Relaxed structures: P3121 BeF2(10-11) on Fm-3m SrS(100)

3 cells of BeF2(10-11) on 5 of SrS(100), with [1-10-1] along [01-3]; the film is strained by +4.1% and −2.6% in the plane and +0.4% along its normal. The learned potential PET-MAD placed the film on the substrate, for up to three pairs of terminations. DFT then relaxed up to 6 Å on each side of the interface, with the rest of the substrate held and the rest of the film rigid, and the same atoms of each slab alone.

The interface (54 Be, 108 F, 30 S and 30 Sr atoms), relaxed in r2SCAN+rVV10:
222
Lattice="4.2603 8.5205 0 -8.5205 4.2603 0 0 0 50.4" pbc="T T F"
S -8.517 4.264 7.635
S -4.257 4.264 7.635
S 0.004 4.264 7.635
S -4.257 8.524 7.635
S 0.004 8.524 7.635
Sr -2.126 2.133 7.681
Sr -6.387 6.393 7.681
Sr -2.126 6.393 7.681
Sr 2.134 6.393 7.681
Sr -2.126 10.653 7.681
S -2.127 2.134 10.638
Sr -8.516 4.264 10.622
Sr -4.255 4.264 10.622
Sr 0.005 4.264 10.622
S -6.387 6.395 10.638
S -2.127 6.395 10.638
S 2.133 6.395 10.638
Sr -4.255 8.524 10.622
Sr 0.005 8.524 10.622
S -2.127 10.655 10.638
S 0 0 13.644
Sr -2.13 2.13 13.644
S -4.26 4.26 13.644
S 0 4.26 13.644
Sr -6.39 6.39 13.644
Sr -2.13 6.39 13.644
Sr 2.13 6.39 13.644
S -4.26 8.521 13.644
S 0 8.521 13.644
Sr -2.13 10.651 13.644
Sr 0 0 16.657
S -2.13 2.13 16.657
Sr -4.26 4.26 16.657
Sr 0 4.26 16.657
S -6.39 6.39 16.657
S -2.13 6.39 16.657
S 2.13 6.39 16.657
Sr -4.26 8.521 16.657
Sr 0 8.521 16.657
S -2.13 10.651 16.657
Sr -6.396 6.393 19.643
S -4.27 8.53 19.625
S 0.049 8.497 19.627
Sr -2.133 10.656 19.595
S -0.017 0.017 19.743
Sr -2.111 2.137 19.702
S -4.248 4.231 19.66
S 0.014 4.282 19.732
Sr -2.138 6.365 19.664
Sr 2.166 6.401 19.683
S -2.135 10.54 22.431
S -6.32 6.487 22.523
S -2.204 6.311 22.615
Sr -4.199 8.489 22.567
Sr -0.091 8.487 22.567
Sr -4.398 4.256 22.667
Sr 0.013 4.293 22.816
S -2.159 2.099 22.919
Sr -8.229 4.294 22.892
S 2.273 6.469 22.987
F -6.16 4.086 24.627
Be -2.644 2.408 24.936
F 1.149 4.04 24.912
F -0.124 8.31 24.87
Be 2.677 6.642 25.046
F -4.171 2.717 25.21
F 3.589 7.976 25.317
F -1.839 3.695 25.449
F 0.365 1.675 25.507
Be -5.706 3.007 25.56
F -0.924 5.987 25.625
F -2.312 10.212 25.626
F -3.446 7.891 25.656
F -4.85 9.839 25.694
Be 1.266 2.919 25.853
Be -0.004 7.239 25.877
F -2.157 1.333 25.955
Be -4.253 6.673 25.964
F 1.477 6.746 26.018
F -3.452 5.447 26.125
F -5.715 6.704 26.119
Be -0.736 0.78 26.158
Be -1.905 5.001 26.239
Be -3.456 9.404 26.205
F -5.844 3.565 27.029
F 0.779 3.404 27.246
F -0.523 7.816 27.218
F -0.433 0.642 27.671
F -3.292 9.283 27.748
F -1.646 4.89 27.764
Be -5.868 3.564 28.555
F -2.635 2.82 28.729
Be 1.118 3.516 28.726
F -4.089 7.111 28.668
F 3.029 7.072 28.737
Be -0.276 7.817 28.71
Be -1.687 4.016 29.041
F -4.942 4.741 29
F 2.078 4.715 28.987
Be 3.947 8.314 28.965
Be -3.156 8.354 28.99
F 0.701 8.975 29.05
F -0.905 10.824 29.109
F -3.063 12.174 29.126
F -6.593 6.538 29.162
F 0.477 6.554 29.17
F -1.704 7.909 29.329
Be -3.692 1.934 29.433
Be -5.114 6.196 29.439
Be 1.964 6.189 29.432
F -0.247 3.578 29.455
F -0.797 0.569 30.25
F -2.217 4.829 30.25
F -3.637 9.089 30.25
F -3.436 2.066 30.945
F -4.856 6.326 30.945
F 2.244 6.326 30.945
Be -0.545 0.639 31.778
Be -1.965 4.899 31.778
Be -3.385 9.16 31.778
F -5.752 4.167 31.872
F 1.348 4.167 31.872
F -0.072 8.428 31.872
F 0.404 1.829 32.088
F -1.017 6.089 32.088
F -2.437 10.349 32.088
Be -4.829 5.387 32.173
Be 2.272 5.387 32.173
Be 0.852 9.647 32.173
F -1.189 3.663 32.26
F -2.609 7.923 32.26
F -4.029 12.184 32.26
F -3.355 4.965 32.468
F -4.776 9.225 32.468
F 2.325 9.225 32.468
Be 0.282 3.284 32.573
Be -1.138 7.545 32.573
Be -2.559 11.805 32.573
F -5.361 6.148 33.406
F 1.739 6.148 33.406
F 0.319 10.408 33.406
F -6.58 3.385 34.101
F 0.52 3.385 34.101
F -0.9 7.645 34.101
Be -3.689 1.958 34.933
Be -5.109 6.218 34.933
Be 1.991 6.218 34.933
F -0.376 1.226 35.028
F -1.796 5.486 35.028
F -3.216 9.746 35.028
F -2.74 3.148 35.243
F -4.16 7.408 35.243
F 2.94 7.408 35.243
Be 0.548 2.446 35.328
Be -0.872 6.706 35.328
Be -2.292 10.966 35.328
F -4.333 4.982 35.416
F -5.753 9.242 35.416
F 1.347 9.242 35.416
F -6.499 6.284 35.624
F 0.601 6.284 35.624
F -0.819 10.544 35.624
Be -2.862 4.603 35.728
Be -4.282 8.863 35.728
Be 2.818 8.864 35.728
F 0.015 3.206 36.561
F -1.405 7.466 36.561
F -2.825 11.727 36.561
F -2.624 4.704 37.256
F -4.044 8.964 37.256
F 3.057 8.964 37.256
F -3.492 2.527 38.137
Be 0.286 3.292 38.081
F -4.912 6.788 38.137
F 2.188 6.788 38.137
Be -1.134 7.552 38.081
Be -2.554 11.812 38.081
F -5.888 4.485 38.382
F 1.212 4.485 38.382
F -0.208 8.745 38.382
Be -2.601 3.749 38.469
Be -4.021 8.009 38.469
Be 3.079 8.009 38.469
F -7.464 6.324 38.591
F -0.363 6.324 38.591
F -1.783 10.585 38.591
F -1.111 3.352 38.803
F -2.531 7.612 38.803
F -3.951 11.873 38.803
Be -5.98 5.938 38.895
Be 1.121 5.938 38.895
Be -0.299 10.198 38.895
F -3.164 4.465 39.712
F -4.584 8.725 39.712
F 2.516 8.725 39.712
F -5.688 6.077 40.385
F 1.413 6.077 40.385
F -0.008 10.338 40.385
Be -2.929 4.649 41.232
Be -4.349 8.909 41.232
Be 2.751 8.909 41.232
F -6.539 3.906 41.281
F 0.561 3.906 41.281
F -0.859 8.166 41.281
F -0.52 1.605 41.365
F -1.94 5.865 41.365
F -3.36 10.126 41.365
Be -0.602 3.067 41.533
Be -2.022 7.327 41.533
Be -3.442 11.587 41.533
F -2.011 3.505 41.778
Be -5.731 5.265 41.756
Be 1.37 5.265 41.756
F -3.431 7.765 41.778
F 3.669 7.765 41.778
Be -0.05 9.525 41.756
F -4.224 4.814 41.978
F -5.644 9.075 41.978
F 1.456 9.075 41.978
F -6.418 5.917 42.83
F 0.682 5.917 42.83
F -0.738 10.177 42.83

The strained slab of P3121 BeF2(10-11) alone (54 Be and 108 F atoms), relaxed in r2SCAN+rVV10:
162
Lattice="4.2603 8.5205 0 -8.5205 4.2603 0 0 0 32" pbc="T T F"
F -5.723 6.885 7.014
F 1.387 6.985 7.015
F -5.617 3.704 7.086
F -3.33 5.421 7.596
F -4.912 9.639 7.644
F 0.584 1.391 7.838
F -0.735 5.649 7.825
Be -4.457 6.445 7.868
Be 2.637 6.527 7.896
F -2.344 9.949 7.872
F 3.605 7.699 8.147
Be -1.488 11.262 8.142
F -2.001 3.479 8.235
Be -6.678 6.482 8.2
Be 0.404 6.625 8.196
F -3.565 7.682 8.183
Be -2.052 5.026 8.348
Be -3.59 9.214 8.379
Be -0.474 0.608 8.644
F -1.963 1.127 8.709
F -4.269 2.216 8.69
Be -2.803 2.358 8.849
F -5.432 5.907 8.997
F 1.621 6.064 9.026
F 1.296 3.368 9.136
F -0.212 7.73 9.097
F -6.364 3.346 9.476
F -2.098 5.231 9.924
F -3.631 9.389 9.944
F -0.012 0.659 10.109
Be -0.256 7.876 10.649
F -2.741 2.892 10.731
Be 1.196 3.568 10.674
Be -6.028 3.499 10.95
F -4.132 7.121 10.944
F 2.999 7.144 10.954
F -0.335 3.739 11.058
Be -1.798 4.238 11.074
F -1.733 8.052 11.095
Be -3.274 8.412 11.095
F 0.688 9.062 11.066
F 2.024 4.765 11.199
F -5.095 4.705 11.271
Be 4.034 8.239 11.306
F -6.674 6.624 11.399
F 0.428 6.673 11.362
F -0.951 10.804 11.438
Be -3.748 1.947 11.639
Be -5.188 6.21 11.631
Be 1.919 6.241 11.62
F -3.097 11.997 11.746
F -0.786 0.573 12.443
F -2.206 4.833 12.443
F -3.626 9.094 12.443
F -3.425 2.07 13.138
F -4.845 6.331 13.138
F 2.255 6.331 13.138
Be -0.534 0.644 13.971
Be -1.954 4.904 13.971
Be -3.374 9.164 13.971
F -5.742 4.172 14.065
F 1.359 4.172 14.065
F -0.061 8.432 14.065
F 0.415 1.833 14.281
F -1.006 6.094 14.281
F -2.426 10.354 14.281
Be -4.817 5.392 14.366
Be 2.283 5.392 14.366
Be 0.863 9.652 14.366
F -1.178 3.667 14.453
F -2.598 7.928 14.453
F -4.018 12.188 14.453
F -3.344 4.969 14.661
F -4.764 9.23 14.661
F 2.336 9.23 14.661
Be 0.293 3.289 14.766
Be -1.127 7.549 14.766
Be -2.547 11.809 14.766
F -5.35 6.152 15.598
F 1.75 6.152 15.598
F 0.33 10.412 15.598
F -6.569 3.389 16.294
F 0.531 3.389 16.294
F -0.889 7.649 16.294
Be -3.678 1.963 17.126
Be -5.098 6.223 17.126
Be 2.002 6.223 17.126
F -0.365 1.23 17.22
F -1.785 5.491 17.22
F -3.205 9.751 17.22
F -2.729 3.152 17.436
F -4.149 7.412 17.436
F 2.951 7.412 17.436
Be 0.559 2.45 17.521
Be -0.861 6.71 17.521
Be -2.281 10.971 17.521
F -4.322 4.986 17.609
F -5.742 9.246 17.609
F 1.358 9.246 17.609
F -6.488 6.288 17.817
F 0.612 6.288 17.817
F -0.808 10.549 17.817
Be -2.851 4.608 17.921
Be -4.271 8.868 17.921
Be 2.829 8.868 17.921
F 0.026 3.211 18.754
F -1.394 7.471 18.754
F -2.814 11.731 18.754
F -2.613 4.708 19.449
F -4.033 8.968 19.449
F 3.068 8.968 19.449
F -3.481 2.532 20.33
Be 0.297 3.296 20.274
F -4.901 6.792 20.33
F 2.199 6.792 20.33
Be -1.123 7.557 20.274
Be -2.543 11.817 20.274
F -5.877 4.49 20.575
F 1.223 4.49 20.575
F -0.197 8.75 20.575
Be -2.59 3.753 20.662
Be -4.01 8.013 20.662
Be 3.09 8.013 20.662
F -7.453 6.329 20.784
F -0.352 6.329 20.784
F -1.772 10.589 20.784
F -1.1 3.357 20.996
F -2.52 7.617 20.996
F -3.94 11.877 20.996
Be -5.969 5.942 21.088
Be 1.132 5.942 21.088
Be -0.288 10.203 21.088
F -3.153 4.469 21.905
F -4.573 8.729 21.905
F 2.527 8.729 21.905
F -5.677 6.082 22.578
F 1.424 6.082 22.578
F 0.004 10.342 22.578
Be -2.918 4.653 23.425
Be -4.338 8.913 23.425
Be 2.762 8.913 23.425
F -6.528 3.91 23.474
F 0.572 3.91 23.474
F -0.848 8.171 23.474
F -0.509 1.61 23.558
F -1.929 5.87 23.558
F -3.349 10.13 23.558
Be -0.591 3.071 23.726
Be -2.011 7.331 23.726
Be -3.431 11.592 23.726
Be -5.72 5.269 23.948
Be 1.381 5.269 23.948
Be -0.039 9.53 23.948
F -2 3.51 23.971
F -3.42 7.77 23.971
F 3.68 7.77 23.971
F -4.213 4.819 24.171
F -5.633 9.079 24.171
F 1.467 9.079 24.171
F -6.407 5.921 25.023
F 0.693 5.921 25.023
F -0.727 10.182 25.023
